Relaxed structures: P-3m1 TiSe2(0001) on I4/mmm Na4OI2(001)

12 cells of TiSe2(0001) on 6 of Na4OI2(001), with [11-20] along [2-10]; the film is strained by +2.0% and −4.7% in the plane and +1.7% along its normal. The learned potential PET-MAD placed the film on the substrate, for up to three pairs of terminations. DFT then relaxed up to 6 Å on each side of the interface, with the rest of the substrate held and the rest of the film rigid, and the same atoms of each slab alone.

The interface (36 I, 72 Na, 18 O, 48 Se and 24 Ti atoms), relaxed in r2SCAN+rVV10:
198
Lattice="4.6013 9.2026 0 -9.2026 9.2026 0 0 0 46.08" pbc="T T F"
I -2.303 6.901 6.566
I 2.298 6.901 6.566
I -6.904 11.502 6.566
I -2.303 11.502 6.566
I 2.298 11.502 6.566
I -2.303 16.104 6.566
Na -4.6 4.6 6.763
Na 0.001 4.6 6.763
Na -9.201 9.201 6.763
Na -4.6 9.201 6.763
Na 0.001 9.201 6.763
Na -4.6 13.802 6.763
Na -0.006 2.302 8.993
O -4.597 4.604 8.998
Na -2.294 4.606 8.989
O 0.004 4.604 8.998
Na -4.607 6.904 8.993
Na -0.006 6.904 8.993
O -9.199 9.205 8.998
Na -6.895 9.208 8.989
O -4.597 9.205 8.998
Na -2.294 9.208 8.989
O 0.004 9.205 8.998
Na 2.307 9.208 8.989
Na -4.607 11.505 8.993
Na -0.006 11.505 8.993
Na -6.895 13.809 8.989
O -4.597 13.807 8.998
Na -2.294 13.809 8.989
Na -4.607 16.106 8.993
Na 0 0 11.243
Na -4.601 4.601 11.243
Na 0 4.601 11.243
Na -4.601 9.203 11.243
Na 0 9.203 11.243
Na -4.601 13.804 11.243
I -2.301 2.301 11.391
I -6.902 6.902 11.391
I -2.301 6.902 11.391
I 2.301 6.902 11.391
I -6.902 11.503 11.391
I -2.301 11.503 11.391
I 0 0 14.46
I -4.601 4.601 14.46
I 0 4.601 14.46
I -4.601 9.203 14.46
I 0 9.203 14.46
I -4.601 13.804 14.46
Na -2.301 2.301 14.608
Na -6.902 6.902 14.608
Na -2.301 6.902 14.608
Na 2.301 6.902 14.608
Na -6.902 11.503 14.608
Na -2.301 11.503 14.608
O -2.301 2.301 16.864
Na 0 2.301 16.864
Na -2.301 4.601 16.864
Na 2.301 4.601 16.864
O -6.902 6.902 16.864
Na -4.601 6.902 16.864
O -2.301 6.902 16.864
Na 0 6.902 16.864
O 2.301 6.902 16.864
Na -6.902 9.203 16.864
Na -2.301 9.203 16.864
Na 2.301 9.203 16.864
O -6.902 11.503 16.864
Na -4.601 11.503 16.864
O -2.301 11.503 16.864
Na 0 11.503 16.864
Na -2.301 13.804 16.864
Na -4.601 16.105 16.864
Na -2.301 2.301 19.12
Na -6.902 6.902 19.12
Na -2.301 6.902 19.12
Na 2.301 6.902 19.12
Na -6.902 11.503 19.12
Na -2.301 11.503 19.12
I 0 0 19.267
I -4.601 4.601 19.267
I 0 4.601 19.267
I -4.601 9.203 19.267
I 0 9.203 19.267
I -4.601 13.804 19.267
I -2.301 2.301 22.337
I -6.902 6.902 22.337
I -2.301 6.902 22.337
I 2.301 6.902 22.337
I -6.902 11.503 22.337
I -2.301 11.503 22.337
Na 0 0 22.484
Na -4.601 4.601 22.484
Na 0 4.601 22.484
Na -4.601 9.203 22.484
Na 0 9.203 22.484
Na -4.601 13.804 22.484
Na -0.002 2.302 24.741
O -4.599 4.603 24.736
Na -2.301 4.608 24.745
O -0.001 4.606 24.736
Na 2.299 4.604 24.742
Na -4.601 6.903 24.744
Na 0.002 6.905 24.742
Na -6.905 9.2 24.744
O -4.605 9.203 24.738
Na -2.301 9.2 24.737
O 0.004 9.203 24.738
Na 2.303 9.202 24.744
O 4.601 9.2 24.736
Na -4.609 11.504 24.741
Na 0.011 11.504 24.74
O -4.603 13.804 24.738
Na -2.301 13.809 24.737
Na -4.599 16.103 24.743
Na -4.601 4.612 27.018
Na 0.001 4.613 27.017
Na -4.6 9.193 27.019
Na 0.001 9.195 27.02
I -6.931 11.504 27.049
I -2.293 11.505 27.012
Na -4.601 13.814 27.021
Na -4.601 18.397 27.016
I -2.279 2.306 27.064
I -2.306 6.915 27.06
I 2.306 6.898 27.06
I -2.3 16.094 27.075
Se -0.151 2.295 30.509
Se -2.072 5.349 30.505
Se 1.374 5.354 30.489
Se -7.458 8.466 30.494
Se -4.012 8.457 30.478
Se -0.556 8.454 30.475
Se 2.897 8.458 30.488
Se -5.886 11.5 30.547
Se 0.981 11.501 30.534
Se -4.371 14.563 30.471
Se -0.915 14.553 30.485
Se -2.455 11.496 30.571
Ti -5.649 7.399 32.027
Ti -2.2 7.38 32.022
Ti 1.256 7.393 32.023
Ti -6.063 13.525 32.047
Ti -4.501 16.598 32.024
Ti -3.757 4.315 32.063
Ti -0.308 4.326 32.056
Ti -7.619 10.468 32.066
Ti -4.163 10.477 32.099
Ti -0.72 10.464 32.088
Ti 2.733 10.47 32.058
Ti -2.603 13.532 32.051
Se -0.075 0.215 33.588
Se -2 3.289 33.598
Se 1.449 3.3 33.595
Se -3.925 6.369 33.565
Se -0.472 6.364 33.565
Se 2.981 6.366 33.562
Se -5.83 9.404 33.599
Se -2.371 9.397 33.602
Se 1.082 9.405 33.59
Se -4.307 12.512 33.605
Se -0.852 12.506 33.61
Se -2.777 15.567 33.562
Se -0.287 2.225 36.631
Se -2.204 5.292 36.631
Se 1.247 5.292 36.631
Se -7.572 8.36 36.631
Se -4.121 8.36 36.631
Se -0.67 8.36 36.631
Se 2.781 8.36 36.631
Se -6.039 11.427 36.631
Se -2.588 11.427 36.631
Se 0.864 11.427 36.631
Se -4.505 14.495 36.631
Se -1.054 14.495 36.631
Ti -3.895 4.248 38.169
Ti -0.445 4.248 38.169
Ti -5.813 7.316 38.169
Ti -2.362 7.316 38.169
Ti 1.089 7.316 38.169
Ti -7.73 10.383 38.169
Ti -4.279 10.383 38.169
Ti -0.828 10.383 38.169
Ti 2.623 10.383 38.169
Ti -6.196 13.451 38.169
Ti -2.745 13.451 38.169
Ti -4.662 16.518 38.169
Se -2.133 3.217 39.706
Se 1.318 3.217 39.706
Se -4.05 6.284 39.706
Se -0.599 6.285 39.706
Se 2.852 6.285 39.706
Se -5.967 9.352 39.706
Se -2.516 9.352 39.706
Se 0.935 9.352 39.706
Se 4.386 9.352 39.706
Se -4.433 12.42 39.706
Se -0.982 12.42 39.706
Se -2.9 15.487 39.706

The strained slab of P-3m1 TiSe2(0001) alone (48 Se and 24 Ti atoms), relaxed in r2SCAN+rVV10:
72
Lattice="4.6013 9.2026 0 -9.2026 9.2026 0 0 0 22.4" pbc="T T F"
Se -0.117 2.322 6.524
Se -2.034 5.389 6.525
Se 1.416 5.389 6.525
Se -7.402 8.457 6.524
Se -3.95 8.457 6.524
Se -0.5 8.457 6.524
Se 2.951 8.457 6.523
Se -5.869 11.525 6.525
Se -2.419 11.525 6.525
Se 1.033 11.524 6.523
Se -4.335 14.592 6.525
Se -0.884 14.592 6.524
Ti -3.729 4.34 8.067
Ti -0.28 4.339 8.071
Ti -5.649 7.409 8.067
Ti -2.2 7.41 8.069
Ti 1.25 7.407 8.068
Ti -7.564 10.475 8.068
Ti -4.113 10.477 8.069
Ti -0.662 10.476 8.068
Ti 2.789 10.473 8.067
Ti -6.032 13.544 8.07
Ti -2.58 13.545 8.07
Ti -4.499 16.61 8.068
Se -0.044 0.249 9.607
Se -1.961 3.317 9.608
Se 1.49 3.317 9.609
Se -3.877 6.386 9.608
Se -0.426 6.385 9.609
Se 3.025 6.385 9.608
Se -5.796 9.452 9.607
Se -2.344 9.453 9.608
Se 1.107 9.453 9.607
Se -4.261 12.52 9.608
Se -0.809 12.52 9.608
Se -2.726 15.587 9.607
Se -0.216 2.273 12.678
Se -2.133 5.34 12.678
Se 1.318 5.34 12.678
Se -7.501 8.408 12.678
Se -4.05 8.408 12.678
Se -0.599 8.408 12.678
Se 2.852 8.408 12.678
Se -5.967 11.476 12.678
Se -2.516 11.476 12.678
Se 0.935 11.476 12.678
Se -4.434 14.543 12.678
Se -0.982 14.543 12.678
Ti -3.824 4.296 14.216
Ti -0.373 4.296 14.216
Ti -5.741 7.364 14.216
Ti -2.291 7.364 14.216
Ti 1.161 7.364 14.216
Ti -7.659 10.431 14.216
Ti -4.208 10.431 14.216
Ti -0.757 10.431 14.216
Ti 2.694 10.431 14.216
Ti -6.125 13.499 14.216
Ti -2.674 13.499 14.216
Ti -4.591 16.566 14.216
Se -0.144 0.198 15.753
Se -2.061 3.265 15.753
Se 1.39 3.265 15.753
Se -3.979 6.333 15.753
Se -0.528 6.333 15.753
Se 2.923 6.333 15.753
Se -5.896 9.4 15.753
Se -2.445 9.4 15.753
Se 1.006 9.4 15.753
Se -4.362 12.468 15.753
Se -0.911 12.468 15.753
Se -2.828 15.535 15.753
